Relaxed structures from a DFT study of Ni on Si's site in SiC (P63mc); 4H polytype, on the hexagonal site of Si

They can include metastable forms, forms that only their symmetry keeps from distorting, and reference structures, such as a clean host or a free molecule. Many lattices were held, and may come from another functional. Learned potentials proposed many of the starting structures, and made any amorphous part.

A supercell with the defect (80 C, 1 Ni and 79 Si atoms, charge -2, net moment 2 μB), relaxed in HSE06:
160
Lattice="-6.1558 10.6622 0 7.6948 -2.6655 -10.0772 -12.3116 -5.3311 0" pbc="T T T"
Si -4.598 2.674 -10.065
Si -1.559 2.675 -10.064
Si -3.078 5.303 -10.067
C -6.156 -5.329 -8.191
C -3.076 -5.331 -8.192
C -7.694 -2.666 -8.19
C -4.615 -2.662 -8.192
C -1.538 -2.664 -8.191
C 1.54 -2.664 -8.187
C 4.616 -2.666 -8.192
C -9.235 0 -8.188
C -6.161 0.001 -8.194
C -3.075 0.004 -8.195
C 0.002 0.001 -8.186
C 3.075 0.002 -8.194
C -10.774 2.666 -8.189
C -7.698 2.662 -8.193
C -4.635 2.655 -8.16
C -1.52 2.657 -8.158
C 1.542 2.665 -8.185
C -6.152 5.332 -8.194
C -3.077 5.349 -8.161
C -0.001 5.332 -8.187
Si -4.617 -6.218 -7.551
Si -6.154 -3.553 -7.552
Si -3.078 -3.554 -7.553
Si 0 -3.556 -7.559
Si -7.694 -0.889 -7.558
Si -4.617 -0.88 -7.564
Si -1.542 -0.887 -7.559
Si 1.537 -0.89 -7.558
Si 4.613 -0.891 -7.562
Si -9.235 1.779 -7.557
Si -3.078 1.781 -7.555
Si 3.079 1.777 -7.557
Si -7.689 4.44 -7.563
Si -4.614 4.44 -7.555
Si -1.542 4.441 -7.554
Si 1.536 4.443 -7.558
Si -0.003 7.109 -7.558
Si -6.162 1.774 -7.547
Si 0.003 1.774 -7.545
Si -3.078 7.111 -7.547
C -7.705 -6.223 -5.685
C -9.233 -3.555 -5.662
C -6.157 -3.553 -5.668
C -3.079 -3.553 -5.669
C -10.773 -0.889 -5.661
C -7.697 -0.89 -5.663
C -4.619 -0.876 -5.688
C -1.542 -0.888 -5.662
C 1.534 -0.889 -5.662
C -12.314 1.779 -5.662
C -9.238 1.778 -5.662
C -6.164 1.774 -5.654
C -3.077 1.779 -5.657
C -10.774 4.444 -5.667
C -7.688 4.437 -5.685
C -4.617 4.443 -5.657
C -1.537 4.445 -5.655
C -6.158 7.108 -5.663
C -3.081 7.113 -5.653
C 0.006 1.774 -5.65
Si -9.23 -5.335 -5.038
Si -6.157 -5.329 -5.014
Si -10.768 -2.666 -5.034
Si -7.685 -2.67 -5.034
Si -4.616 -2.66 -5.02
Si -1.548 -2.67 -5.035
Si -12.311 0.005 -5.036
Si -9.231 0.003 -5.037
Si -6.152 -0.002 -5.036
Si -3.085 0 -5.037
Si -0.003 -0.003 -5.034
Si -13.852 2.675 -5.034
Si -10.773 2.678 -5.033
Si -7.697 2.673 -5.035
Si -4.62 2.665 -5.039
Si -1.537 2.667 -5.037
Si -9.231 5.333 -5.014
Si -6.16 5.328 -5.037
Si -3.078 5.333 -5.037
Si -4.621 7.997 -5.035
C -4.614 -2.56 -3.206
C -12.402 5.28 -3.197
C -9.145 5.285 -3.199
C -9.255 -5.331 -3.149
C -10.771 -2.665 -3.146
C -7.694 -2.667 -3.148
C -12.306 0.002 -3.147
C -9.234 0 -3.148
C -6.165 0.009 -3.146
C -3.069 0.016 -3.148
C -0.007 -0.001 -3.145
C -13.858 2.649 -3.146
C -10.773 2.67 -3.147
C -7.692 2.654 -3.146
C -4.616 2.664 -3.147
C -1.533 2.672 -3.146
C -6.137 5.332 -3.147
C -3.073 5.326 -3.146
C -7.697 7.995 -3.149
C -4.621 7.996 -3.146
Si -7.676 -4.462 -2.533
Si -10.777 -4.446 -2.521
Si -12.307 -1.773 -2.52
Si -9.222 -1.78 -2.521
Si -6.128 -1.787 -2.534
Si -3.103 -1.784 -2.535
Si -13.85 0.887 -2.521
Si -10.768 0.901 -2.521
Si -7.691 0.891 -2.522
Si -4.618 0.884 -2.525
Si -1.542 0.892 -2.521
Si -15.389 3.554 -2.525
Si -12.317 3.582 -2.531
Si -9.228 3.585 -2.531
Si -6.159 3.556 -2.525
Si -3.078 3.552 -2.521
Ni -10.772 6.227 -2.476
Si -7.712 6.202 -2.532
Si -4.613 6.217 -2.522
Si -6.166 8.879 -2.52
C -10.773 -4.443 -0.623
C -12.309 -1.776 -0.624
C -9.231 -1.777 -0.624
C -6.149 -1.779 -0.625
C -13.849 0.887 -0.623
C -10.77 0.891 -0.624
C -7.692 0.889 -0.622
C -4.616 0.888 -0.624
C -1.539 0.889 -0.623
C -15.391 3.553 -0.627
C -12.313 3.556 -0.623
C -9.23 3.558 -0.623
C -6.155 3.555 -0.624
C -3.077 3.553 -0.624
C -13.848 6.216 -0.624
C -7.695 6.217 -0.622
C -4.615 6.219 -0.622
C -9.236 8.882 -0.626
C -6.157 8.884 -0.622
C -10.771 6.216 -0.445
Si -10.77 -2.666 -0.002
Si -7.683 -2.672 -0.012
Si -12.309 0.002 -0.002
Si -9.232 0 -0.004
Si -6.155 -0.01 -0.006
Si -3.081 -0.012 -0.007
Si -0.001 -0.002 -0.002
Si -13.846 2.671 -0.008
Si -10.771 2.677 -0.012
Si -7.702 2.669 -0.005
Si -4.621 2.663 -0.006
Si -1.538 2.664 -0.001
Si -15.382 5.331 -0.007
Si -6.164 5.333 -0.005
Si -3.078 5.331 -0.002
Si -7.705 7.99 -0.01
Si -4.618 7.997 -0.004
